Relaxed surfaces of Cs2SiTe3 (P42/m)

Miller indices refer to the conventional cell with roughly a = 11.9 Å, c = 7.7 Å. A slab's termination, or an adsorbate's site, needn't be the most stable one. Unless it was free, the lattice is the bulk crystal's, which may come from another functional.

A (311) slab (48 Cs, 24 Si and 72 Te atoms), relaxed in r2SCAN+rVV10 with the first 67 atoms held:
144
Lattice="14.2883 0 0 1.4868 22.9792 0 0 0 41.6352" pbc="T T F"
Cs 6.202 6.62 16.006
Te 7.923 18.605 16.419
Te 9.339 8.661 16.591
Cs 11.06 20.645 17.005
Cs 12.518 10.77 17.116
Te 3.775 4.046 17.183
Si 14.353 17.607 17.16
Te 13.991 3.505 17.336
Te 14.682 15.062 17.377
Si 2.008 2.406 17.66
Cs 10.197 3.151 17.747
Cs 6.946 11.603 17.72
Te 2.134 18.859 17.7
Te 3.966 9.149 18.01
Te 7.542 0.72 18.406
Cs 1.311 6.718 18.669
Te 10.861 13.988 18.716
Cs 6.049 21.244 18.695
Si 9.5 7.463 18.756
Te 12.601 17.786 19.038
Te 11.805 6.364 19.08
Te 7.733 5.822 19.233
Si 12.931 15.241 19.256
Cs 14.765 22.078 19.299
Cs 1.935 12.203 19.411
Te 2.169 1.208 19.824
Te 5.072 14.243 19.997
Cs 5.306 3.249 20.41
Cs 8.251 16.353 20.522
Si 8.599 0.21 20.565
Te 13.796 9.629 20.588
Te 9.724 9.087 20.741
Te 10.415 20.645 20.783
Te 10.668 1.463 21.105
Si 12.03 7.988 21.065
Cs 2.679 17.186 21.126
Cs 5.93 8.734 21.152
Te 13.987 14.732 21.415
Te 3.275 6.302 21.811
Cs 0.295 3.848 22.101
Cs 11.332 12.3 22.074
Te 6.594 19.571 22.121
Si 5.232 13.046 22.161
Te 6.847 0.389 22.444
Te 7.538 11.947 22.485
Te 3.466 11.405 22.638
Cs 9.011 4.681 22.705
Si 8.663 20.824 22.661
Cs 11.956 17.785 22.816
Te 12.19 6.791 23.23
Te 15.093 19.826 23.402
Cs 1.039 8.831 23.815
Cs 3.984 21.936 23.927
Si 4.331 5.793 23.97
Te 9.529 15.212 23.993
Te 5.457 14.67 24.146
Te 4.661 3.248 24.188
Te 6.401 7.046 24.51
Si 7.762 13.571 24.47
Cs 12.7 22.769 24.531
Cs 1.663 14.317 24.557
Te 9.72 20.314 24.82
Te 13.296 11.885 25.216
Te 0.84 2.175 25.527
Cs 10.316 9.431 25.506
Cs 7.065 17.883 25.479
Si 15.253 18.628 25.566
Cs 7.375 5.347 8.523
Te 9.139 8.571 8.884
Te 4.606 19.47 9.918
Cs 7.507 21.793 10.622
Cs 5.369 15.393 10.832
Te 10.303 5.091 11.057
Si 9.514 7.569 11.078
Te 6.721 2.787 11.227
Te 3.044 12.499 11.42
Cs 7.464 10.611 11.801
Cs 14.71 9.79 12.05
Te 7.143 6.86 12.067
Si 5.154 18.899 12.205
Si 8.119 4.518 12.331
Te 7.638 18.064 12.301
Cs 10.247 1.244 12.6
Te 10.843 8.989 12.608
Te 13.496 2.998 13.188
Te 3.522 17.409 13.294
Cs 15.119 15.06 13.434
Si 4.025 11.971 13.618
Te 9.662 21.322 13.712
Te 4.321 9.397 13.783
Te 5.59 20.888 13.834
Cs 2.355 4.796 13.853
Te 6.053 13.261 14.205
Si 7.855 19.736 14.22
Cs 1.733 20.623 14.224
Te 8.543 3.952 14.683
Cs 11.725 6.098 14.82
Cs 5.85 1.327 14.945
Te 13.324 18.136 14.983
Si 13.757 1.853 15.336
Te 0.78 8.199 15.394
Cs 10.311 15.966 15.45
Te 2.259 12.062 15.515
Te 1.848 0.847 15.637
Te 12.012 0.186 15.81
Si 2.81 9.551 15.858
Cs 4.746 16.171 16.558
Te 2.567 5.981 25.845
Cs 4.951 10.437 25.923
Te 3.268 17.562 25.866
Si 2.899 3.423 26.096
Te 13.418 17.023 26.066
Cs 6.19 0.445 26.165
Te 9.491 2.336 26.557
Te 8.013 12.413 26.616
Cs 12.48 4.904 26.783
Cs 11.148 14.297 27.166
Te 5.325 20.903 27.279
Si 14.184 11.166 27.392
Te 14.239 8.589 27.51
Te 15.471 20.206 27.57
Cs 7.161 5.028 27.739
Te 2.077 12.218 27.923
Si 3.627 19.257 27.885
Cs 11.643 20.046 27.977
Te 3.975 2.965 28.261
Si 9.461 1.316 28.83
Cs 1.428 15.986 28.819
Cs 1.31 0.443 29.002
Te 10.59 7.617 29.15
Te 12.424 11.412 29.262
Te 9.177 22.665 29.331
Te 11.697 0.253 29.576
Si 12.679 8.825 29.552
Cs 2.14 6.116 29.695
Te 3.99 18.221 30.038
Te 13.763 3.749 30.098
Te 9.533 3.211 30.56
Si 11.989 2.361 31.058
Cs 1.192 11.66 31.471
Te 13.947 8.389 31.634
Cs 11.519 5.775 32.44
Cs 9.168 0.056 32.7
Te 12.217 1.975 33.448

A (201) slab (24 Cs, 12 Si and 36 Te atoms), relaxed in r2SCAN+rVV10 with the first 44 atoms held:
72
Lattice="11.966 0 0 0 19.6741 0 0 0 34.2779" pbc="T T F"
Cs 3.971 17.861 12.725
Si 4.472 12.913 12.764
Te 11.553 7.86 12.939
Te 9.602 12.647 13.11
Te 2.364 12.145 13.765
Te 0.413 16.933 13.936
Si 7.494 11.88 14.112
Cs 7.995 6.932 14.15
Te 3.32 6.694 14.461
Si 0.849 6.577 14.613
Te 5.983 13.908 14.596
Te 0 4.146 14.654
Cs 8.077 1.335 15.035
Cs 9.208 15.821 15.388
Te 4.281 0.94 15.551
Cs 11.431 10.719 15.627
Cs 0.535 0.598 15.998
Te 7.685 10.377 16.073
Cs 2.758 15.17 16.237
Cs 3.889 9.981 16.59
Si 11.117 4.739 17.011
Te 0 7.17 16.971
Te 5.983 17.083 17.028
Te 8.646 4.623 17.163
Cs 3.971 4.385 17.474
Si 4.472 19.111 17.513
Te 11.553 14.058 17.688
Te 9.602 18.845 17.859
Te 2.364 18.343 18.514
Te 0.413 3.457 18.685
Cs 7.995 13.13 18.899
Si 7.494 18.078 18.861
Te 3.32 12.892 19.21
Te 5.983 0.432 19.345
Te 0 10.345 19.403
Si 0.849 12.775 19.362
Cs 8.077 7.533 19.784
Cs 9.208 2.345 20.137
Te 4.281 7.138 20.3
Cs 11.431 16.917 20.376
Cs 0.535 6.796 20.747
Te 7.685 16.575 20.822
Cs 2.758 1.694 20.986
Cs 3.889 16.179 21.339
Te 11.963 2.371 8.572
Cs 8.936 0.394 9.306
Te 0.326 18.071 9.93
Si 0.893 0.927 10.329
Cs 7.675 14.25 10.463
Te 4.081 14.385 10.834
Te 3.205 1.346 10.997
Cs 1.451 4.638 11.255
Cs 0.402 14.336 11.326
Cs 2.776 9.196 11.627
Te 8.672 17.538 12.086
Te 6.068 10.956 12.176
Si 11.082 18.16 12.205
Te 11.178 1.027 12.391
Si 11.154 10.893 21.834
Te 0.129 13.337 21.757
Te 8.699 10.756 21.956
Te 5.987 3.6 22.084
Cs 3.817 10.416 22.127
Si 4.435 5.653 22.289
Te 9.648 5.378 22.41
Te 2.298 4.835 23.204
Te 0.455 9.603 23.482
Si 7.623 4.858 23.696
Te 5.923 6.854 24.008
Cs 9.354 8.166 24.876
Te 8.118 3.868 25.853
Cs 4.477 3.958 26.027

A (201) slab (40 Cs, 20 Si and 60 Te atoms), relaxed in r2SCAN+rVV10 with the first 44 atoms held:
120
Lattice="11.966 0 0 0 19.6741 0 0 0 43.7762" pbc="T T F"
Cs 3.971 4.385 17.474
Si 4.472 19.111 17.513
Te 11.553 14.058 17.688
Te 9.602 18.845 17.859
Te 2.364 18.343 18.514
Te 0.413 3.457 18.685
Cs 7.995 13.13 18.899
Si 7.494 18.078 18.861
Te 3.32 12.892 19.21
Te 5.983 0.432 19.345
Te 0 10.345 19.403
Si 0.849 12.775 19.362
Cs 8.077 7.533 19.784
Cs 9.208 2.345 20.137
Te 4.281 7.138 20.3
Cs 11.431 16.917 20.376
Cs 0.535 6.796 20.747
Te 7.685 16.575 20.822
Cs 2.758 1.694 20.986
Cs 3.889 16.179 21.339
Te 0 13.368 21.72
Te 5.983 3.607 21.778
Si 11.117 10.938 21.76
Te 8.646 10.821 21.913
Cs 3.971 10.583 22.223
Si 4.472 5.635 22.262
Te 11.553 0.582 22.437
Te 9.602 5.369 22.608
Te 2.364 4.867 23.263
Te 0.413 9.655 23.434
Si 7.494 4.602 23.61
Cs 7.995 19.328 23.648
Te 3.32 19.09 23.959
Te 5.983 6.63 24.094
Si 0.849 18.973 24.111
Te 0 16.543 24.152
Cs 8.077 13.732 24.533
Cs 9.208 8.543 24.886
Te 4.281 13.336 25.049
Cs 11.431 3.441 25.125
Cs 0.535 12.994 25.496
Te 7.685 3.099 25.572
Cs 2.758 7.892 25.735
Cs 3.889 2.703 26.088
Te 0.027 2.312 8.511
Cs 8.807 0.483 9.275
Te 0.03 18.025 9.876
Si 0.788 0.827 10.288
Cs 7.553 14.229 10.649
Te 3.899 14.157 10.77
Te 3.089 1.05 11.071
Cs 1.51 4.447 11.35
Cs 0.295 14.39 11.499
Cs 2.72 9.264 11.591
Te 5.997 10.879 12.217
Te 8.509 17.608 12.177
Si 10.922 18.248 12.196
Te 11.03 1.111 12.307
Te 11.517 7.925 12.803
Si 4.329 12.801 12.772
Cs 4.188 17.641 12.833
Te 9.585 12.497 13.198
Te 2.279 12.093 13.945
Te 0.369 17.181 13.933
Si 7.414 11.835 14.131
Te 3.153 6.657 14.407
Cs 8.298 7.033 14.418
Te 5.94 13.938 14.432
Te 11.607 4.261 14.597
Si 0.681 6.624 14.56
Cs 8.002 1.019 15.006
Cs 9.229 15.793 15.391
Te 4.275 0.893 15.542
Cs 11.313 10.669 15.713
Cs 0.568 0.725 15.904
Te 7.463 10.408 16.158
Cs 2.731 15.222 16.231
Te 11.793 7.18 16.948
Cs 3.648 9.762 16.856
Te 5.993 17.067 17.031
Si 11.013 4.713 17.053
Te 8.546 4.532 17.253
Si 11.091 17.105 26.522
Te 0.041 19.52 26.5
Te 5.918 9.851 26.605
Te 8.63 17.005 26.643
Cs 3.688 16.682 26.716
Si 4.46 11.918 27.075
Te 11.61 6.741 27.178
Te 9.597 11.65 27.356
Te 2.318 11.298 28.144
Te 0.321 15.776 28.218
Si 7.526 10.824 28.388
Te 3.29 5.436 28.747
Si 0.809 5.441 28.938
Cs 8.497 5.52 28.926
Te 11.802 3.064 28.957
Te 5.944 12.817 28.952
Cs 8.413 0.366 29.171
Te 4.736 18.792 29.649
Cs 11.476 9.515 29.749
Cs 9.032 14.778 29.748
Cs 4.218 8.831 30.224
Cs 0.956 19.248 30.25
Te 7.847 9.283 30.267
Cs 2.967 14.697 30.618
Te 11.906 6.08 31.256
Cs 4.45 2.665 31.427
Si 11.324 3.547 31.477
Te 9.94 17.754 31.791
Te 8.933 3.149 31.916
Si 4.841 17.99 32.008
Te 6.271 15.853 32.33
Te 0.989 2.42 32.902
Te 2.66 17.62 33.081
Si 8.067 17.44 33.34
Te 6.411 19.498 33.361
Cs 10.159 0.677 34.588
Te 8.694 16.866 35.619
Cs 5.007 16.911 35.885

A (221) slab (24 Cs, 12 Si and 36 Te atoms), relaxed in r2SCAN+rVV10 with the first 36 atoms held:
72
Lattice="16.9225 0 0 8.4613 17.7617 0 0 0 31.3607" pbc="T T F"
Te 12.692 16.823 12.868
Te 21.153 16.906 12.913
Te 16.243 14.603 12.967
Te 6.498 5.61 13.174
Te 20.009 10.024 13.223
Cs 6.889 14.242 13.633
Cs 10.033 5.158 14.008
Te 13.836 9.377 14.418
Te 10.424 13.79 14.467
Te 12.692 2.494 14.728
Te 17.602 4.797 14.674
Te 4.231 2.578 14.773
Cs 8.403 0.187 14.987
Cs 6.133 8.951 15.203
Si 13.16 0.025 15.287
Si 5.899 4.475 15.269
Te 9.841 8.765 15.546
Cs 19.826 13.16 15.629
Cs 14.019 13.105 15.731
Te 24.004 17.501 15.814
Si 2.562 4.029 16.092
Si 12.224 8.48 16.073
Cs 10.79 17.314 16.158
Cs 16.98 8.317 16.373
Te 4.231 5.927 16.588
Te 12.692 6.01 16.633
Te 7.782 3.707 16.686
Te 6.498 12.476 16.893
Te 20.009 16.889 16.943
Cs 15.351 3.346 17.353
Cs 10.033 12.024 17.727
Te 13.836 16.242 18.137
Te 1.963 2.894 18.187
Te 12.692 9.359 18.447
Te 17.602 11.663 18.394
Te 21.153 9.443 18.493
Cs 11.632 16.515 8.625
Cs 7.397 13.046 9.213
Te 15.094 16.649 9.494
Cs 18.613 16.224 10.377
Te 13.41 2.47 10.455
Te 21.061 13.282 10.919
Te 12.649 13.609 10.892
Te 9.074 15.848 11.112
Cs 6.179 2.182 11.429
Si 14.438 15.423 11.543
Te 6.988 10.334 11.732
Te 9.678 1.908 11.927
Si 21.645 11.17 11.89
Si 12.106 1.637 12.314
Cs 19.938 6.403 12.364
Si 11.023 14.946 12.374
Cs 10.89 10.539 12.492
Cs 16.192 1.616 12.686
Cs 9.192 6.888 18.674
Cs 22.955 15.727 18.869
Cs 5.446 2.101 18.997
Si 13.278 6.867 19.047
Si 5.899 11.32 18.987
Te 15.706 6.596 19.434
Si 12.2 15.096 19.471
Te 9.935 15.932 19.629
Si 19.407 10.843 19.818
Cs 19.205 6.322 19.932
Te 7.848 10.418 20.248
Te 12.784 12.984 20.441
Te 21.196 12.657 20.468
Te 11.973 6.035 20.906
Cs 15.232 10.042 20.984
Te 18.751 9.616 21.866
Cs 9.526 13.22 22.148
Cs 5.291 9.751 22.736

A (221) slab (40 Cs, 20 Si and 60 Te atoms), relaxed in r2SCAN+rVV10 with the first 36 atoms held:
120
Lattice="16.9225 0 0 8.4613 17.7617 0 0 0 38.8001" pbc="T T F"
Te 4.231 5.927 16.588
Te 12.692 6.01 16.633
Te 7.782 3.707 16.686
Te 6.498 12.476 16.893
Te 20.009 16.889 16.943
Cs 15.351 3.346 17.353
Cs 10.033 12.024 17.727
Te 13.836 16.242 18.137
Te 1.963 2.894 18.187
Te 12.692 9.359 18.447
Te 17.602 11.663 18.394
Te 21.153 9.443 18.493
Cs 8.403 7.053 18.707
Cs 23.055 15.817 18.922
Si 13.16 6.89 19.007
Si 5.899 11.34 18.989
Cs 11.365 2.264 19.349
Te 9.841 15.63 19.266
Cs 5.558 2.209 19.451
Te 15.543 6.605 19.534
Si 19.485 10.895 19.811
Si 12.224 15.345 19.793
Cs 19.251 6.418 19.878
Cs 16.98 15.182 20.093
Te 21.153 12.792 20.307
Te 7.782 10.572 20.406
Te 12.692 12.876 20.353
Te 14.959 1.58 20.613
Te 11.548 5.993 20.663
Cs 15.351 10.211 21.073
Cs 1.572 1.128 21.447
Te 5.375 5.346 21.857
Te 18.886 9.759 21.907
Te 9.14 0.766 22.114
Te 12.692 16.225 22.167
Te 21.153 16.308 22.213
Cs 11.121 15.101 8.126
Cs 22.333 12.688 9.146
Te 14.247 16.837 9.242
Te 8.704 13.334 10.482
Te 12.779 3.149 10.791
Te 12.756 13.481 11.136
Te 5.085 9.633 11.201
Si 13.235 16.014 11.325
Cs 17.475 16.025 11.274
Cs 5.926 2.253 11.411
Te 10.748 16.752 11.539
Te 20.095 13.309 12.001
Si 10.452 14.242 12
Cs 10.385 10.359 12.381
Si 20.332 10.924 12.368
Te 9.285 1.724 12.524
Si 11.736 1.804 12.501
Cs 19.963 6.571 12.614
Cs 15.828 1.938 12.666
Te 21.091 17.125 12.76
Te 6.577 5.66 13.184
Te 14.34 16.504 13.446
Cs 23.524 14.328 13.645
Cs 10.194 5.189 13.844
Te 19.08 9.934 14.149
Te 13.462 9.457 14.317
Te 10.19 13.687 14.37
Te 4.232 2.611 14.746
Te 17.55 4.786 14.742
Te 12.598 2.497 14.877
Cs 5.953 9.065 15.022
Si 13.09 0.032 15.229
Si 5.927 4.493 15.261
Cs 13.917 13.181 15.388
Te 9.649 8.691 15.618
Te 23.95 17.471 15.728
Cs 8.143 0.2 15.798
Cs 10.859 17.242 15.893
Cs 19.874 13.217 15.973
Si 2.546 4.027 16.094
Si 12.07 8.476 16.084
Cs 16.391 8.298 16.321
Cs 8.992 13.937 22.479
Si 14.377 0.447 22.706
Si 13.313 13.759 22.716
Cs 5.51 9.018 22.827
Cs 14.525 4.993 22.907
Cs 8.78 4.274 23.002
Te 18.357 4.764 23.072
Te 15.735 13.544 23.182
Cs 11.466 9.054 23.412
Si 19.457 17.742 23.539
Si 3.833 4.442 23.571
Cs 19.431 13.17 23.779
Te 4.325 1.976 23.924
Te 12.691 1.862 24.055
Te 24.757 17.449 24.058
Te 15.194 8.548 24.43
Te 11.921 12.778 24.483
Te 6.304 12.301 24.651
Cs 15.19 17.046 24.956
Cs 18.782 7.907 25.155
Te 11.044 5.731 25.354
Te 18.807 16.575 25.616
Te 4.292 5.11 26.04
Cs 18.017 2.536 26.134
Cs 22.343 15.664 26.186
Si 5.187 2.669 26.299
Te 7.637 2.749 26.276
Si 21.974 11.311 26.432
Cs 14.998 11.876 26.42
Si 14.932 7.993 26.801
Te 5.289 8.926 26.799
Te 14.636 5.483 27.261
Cs 10.997 2.22 27.39
Cs 7.908 6.21 27.526
Si 12.149 6.221 27.475
Te 20.299 12.602 27.599
Te 12.627 8.754 27.664
Te 4.144 1.324 28.009
Te 16.68 8.901 28.318
Te 11.136 5.398 29.559
Cs 19.974 9.547 29.654
Cs 14.263 7.134 30.674
